Relaxed structures from a DFT study of N in place of O at the 180° domain wall on (010) in polar orthorhombic (Pca21) ZrO2

They can include metastable forms and reference structures, such as a clean host or a free molecule. Learned potentials proposed many of the starting structures, and made any amorphous part.

The defect with the wall at one place (NO111Zr56, charge -1), relaxed in r2SCAN+rVV10:
168
Lattice="5.0826 5.2714 0 -5.0826 5.2714 0 0.0007 0.0002 35.3542" pbc="T T T"
O -1.224 1.377 0.219
O -3.765 6.531 0.219
O 1.318 6.53 0.219
O -1.224 6.648 0.219
Zr 0.078 2.811 1.161
Zr -2.463 5.096 1.161
Zr 2.619 5.096 1.161
Zr 0.078 8.083 1.161
O -3.11 3.309 2.13
O 1.972 3.309 2.13
O -0.569 4.599 2.13
O -0.569 9.871 2.13
O -0.557 1.96 2.895
O -3.098 5.949 2.895
O 1.985 5.949 2.895
O -0.557 7.231 2.895
Zr 0.106 0.168 3.871
Zr 0.107 5.439 3.871
Zr -2.435 7.741 3.871
Zr 2.648 7.741 3.871
O -1.157 3.866 4.838
O -3.698 4.044 4.838
O 1.385 4.044 4.838
O -1.157 9.137 4.837
O -1.164 1.229 5.236
O -1.164 6.5 5.236
O -3.705 6.68 5.236
O 1.377 6.681 5.236
Zr 0.104 2.801 6.227
Zr -2.437 5.108 6.227
Zr 2.645 5.108 6.227
Zr 0.104 8.073 6.226
O -3.129 3.33 7.205
O 1.954 3.33 7.205
O -0.587 4.58 7.204
O -0.587 9.851 7.205
O -0.594 1.939 7.92
O -3.135 5.971 7.92
O 1.947 5.972 7.919
O -0.595 7.21 7.919
Zr 0.103 0.162 8.934
Zr 0.103 5.436 8.932
Zr -2.438 7.748 8.934
Zr 2.644 7.748 8.934
O -1.153 3.859 9.896
O -3.693 4.054 9.896
O 1.389 4.055 9.894
O -1.152 9.127 9.895
O -1.169 1.225 10.281
O -1.168 6.496 10.283
O -3.709 6.686 10.283
O 1.372 6.688 10.28
Zr 0.105 2.803 11.293
Zr -2.436 5.111 11.296
Zr 2.644 5.111 11.295
Zr 0.102 8.069 11.298
O -3.133 3.333 12.26
O 1.952 3.33 12.26
O -0.591 4.581 12.264
O -0.592 9.853 12.257
O -0.605 1.938 12.967
O -3.148 5.976 12.976
O 1.926 5.982 12.964
O -0.612 7.208 12.977
Zr 0.096 0.16 13.994
Zr 0.094 5.43 14.007
Zr 2.637 7.747 13.998
Zr -2.457 7.751 14.008
O -3.71 4.04 14.947
O 1.399 4.068 14.94
O -1.158 9.125 14.946
O -1.173 3.864 14.956
O -1.181 6.504 15.347
O 3.899 6.482 15.31
O 1.365 6.683 15.346
O -3.719 6.668 15.354
Zr -2.451 5.1 16.345
Zr 0.081 2.781 16.398
Zr 2.646 5.115 16.352
Zr 0.084 8.069 16.355
O -3.161 3.331 17.316
O 1.979 3.32 17.302
O -0.598 4.617 17.307
O -0.6 9.827 17.308
O 1.884 5.945 18.049
N -0.605 1.937 18.076
O -3.098 5.939 18.08
O -0.616 7.224 18.067
Zr 0.062 0.21 19.026
Zr 0.055 5.444 19.047
Zr -2.487 7.739 19.041
Zr 2.661 7.714 19.007
O -1.203 3.896 20.037
O -3.737 4.03 20.047
O 1.334 4.023 20.017
O -1.211 9.152 20.018
O -1.196 6.525 20.436
O 1.349 6.645 20.435
O 3.886 6.511 20.502
O -3.726 6.662 20.45
Zr 0.068 2.801 21.377
Zr -2.472 5.095 21.373
Zr 2.611 5.094 21.381
Zr 0.089 8.082 21.358
O -3.116 3.307 22.382
O 1.958 3.305 22.372
O -0.573 4.592 22.374
O -0.582 9.855 22.381
O -0.567 7.236 23.14
O -0.561 1.971 23.16
O -3.111 5.934 23.152
O 1.975 5.935 23.153
Zr 0.077 0.173 24.084
Zr 0.077 5.45 24.082
Zr -2.462 7.727 24.081
Zr 2.62 7.729 24.09
O 1.324 3.897 25.055
O -1.218 4.008 25.057
O 1.324 9.168 25.059
O -1.218 9.276 25.058
O -1.188 1.251 25.502
O -1.188 6.526 25.497
O -3.728 6.651 25.5
O 1.353 6.651 25.501
Zr 0.05 2.809 26.414
Zr -2.493 5.097 26.416
Zr 2.59 5.094 26.416
Zr 0.048 8.08 26.416
O -1.844 3.309 27.408
O -4.386 4.595 27.409
O 0.697 4.595 27.408
O -1.844 8.581 27.41
O 0.677 1.964 28.178
O -1.864 5.941 28.177
O 3.217 5.941 28.179
O 0.677 7.235 28.178
Zr 0.02 0.17 29.126
Zr 0.021 5.441 29.126
Zr -2.521 7.736 29.127
Zr 2.562 7.736 29.125
O 1.294 3.872 30.11
O -1.248 4.034 30.11
O 3.835 4.033 30.11
O 1.294 9.144 30.11
O -1.256 1.4 30.522
O -3.797 6.506 30.522
O 1.285 6.506 30.522
O -1.256 6.671 30.522
Zr 0.023 2.804 31.476
Zr -2.518 5.102 31.475
Zr 2.564 5.103 31.475
Zr 0.023 8.075 31.475
O -1.86 3.311 32.453
O -4.401 4.595 32.453
O 0.681 4.596 32.453
O -1.86 8.583 32.453
O 0.69 1.965 33.223
O -1.852 5.942 33.223
O 3.231 5.942 33.223
O 0.69 7.237 33.223
Zr 0.046 0.176 34.186
Zr 0.045 5.447 34.186
Zr -2.496 7.731 34.186
Zr 2.587 7.731 34.186
O -1.194 3.895 35.132
O -3.735 4.013 35.132
O 1.347 4.013 35.132
O -1.194 9.166 35.132
